Relaxed surfaces of NaY4GaS4 (I4/m)

Miller indices refer to the conventional cell with roughly a = 8.8 Å, c = 5.6 Å. A slab's termination, or an adsorbate's site, needn't be the most stable one. Unless it was free, the lattice is the bulk crystal's, which may come from another functional.

A (001) slab (4 Ga, 4 Na, 16 S and 16 Y atoms), relaxed in PBEsol:
40
Lattice="8.8525 0 0 0 8.8525 0 0 0 23.5778" pbc="T T F"
Ga 4.426 4.426 7.249
Na 0 0 7.5
S 6.094 0.901 7.61
S 0.901 2.759 7.61
S 7.952 6.094 7.61
S 2.759 7.952 7.61
Y 3.489 1.742 7.794
Y 7.111 3.489 7.794
Y 1.742 5.363 7.794
Y 5.363 7.111 7.794
Na 4.426 4.426 10.272
Ga 0 0 10.403
Y 6.167 0.913 10.419
S 3.535 1.722 10.422
Y 0.913 2.686 10.419
S 7.131 3.535 10.422
S 1.722 5.317 10.422
Y 7.939 6.167 10.419
S 5.317 7.131 10.422
Y 2.686 7.939 10.419
S 6.148 0.891 13.156
Y 3.513 1.74 13.158
S 0.891 2.704 13.156
Y 7.112 3.513 13.158
Ga 4.426 4.426 13.175
Y 1.74 5.34 13.158
S 7.961 6.148 13.156
Y 5.34 7.112 13.158
S 2.704 7.961 13.156
Na 0 0 13.306
Y 6.168 0.937 15.784
Y 0.937 2.685 15.784
Y 7.916 6.168 15.784
Y 2.685 7.916 15.784
S 3.526 1.667 15.968
S 7.185 3.526 15.968
S 1.667 5.327 15.968
S 5.327 7.185 15.968
Na 4.426 4.426 16.077
Ga 0 0 16.329

A (310) slab (4 Ga, 4 Na, 16 S and 16 Y atoms), relaxed in PBEsol:
40
Lattice="5.5185 0 0 2.7593 13.9971 0 0 0 23.8389" pbc="T T F"
S 2.759 13.962 7.373
Na 2.759 5.607 7.483
Ga 5.519 5.571 7.637
S 2.759 8.603 7.641
S 2.759 2.707 7.743
S 5.519 11.229 7.716
Y 5.519 8.502 7.815
Y 5.519 13.988 7.825
Y 5.519 2.657 7.953
Y 2.759 11.295 7.974
Y 2.759 8.346 10.443
Y 2.759 2.835 10.54
S 2.759 5.583 10.517
Y 5.519 5.647 10.531
S 5.519 8.426 10.451
Na 2.759 13.993 10.499
Ga 2.759 0.002 10.575
S 5.519 2.897 10.589
S 2.759 11.105 10.56
Y 5.519 11.173 10.564
S 5.519 5.501 13.25
S 2.759 2.815 13.322
Y 5.519 2.751 13.308
Y 2.759 5.563 13.299
Ga 2.759 8.397 13.264
Na 5.519 8.403 13.34
Y 2.759 11.222 13.275
S 5.519 11.291 13.279
Y 2.759 0.052 13.396
S 2.759 13.97 13.388
Y 5.519 5.742 15.886
Y 5.519 11.1 15.865
Y 2.759 8.407 16.014
Y 2.759 13.893 16.024
S 2.759 5.691 16.096
S 2.759 11.166 16.123
Ga 5.519 2.827 16.202
S 5.519 13.792 16.198
Na 2.759 2.792 16.356
S 5.519 8.434 16.465
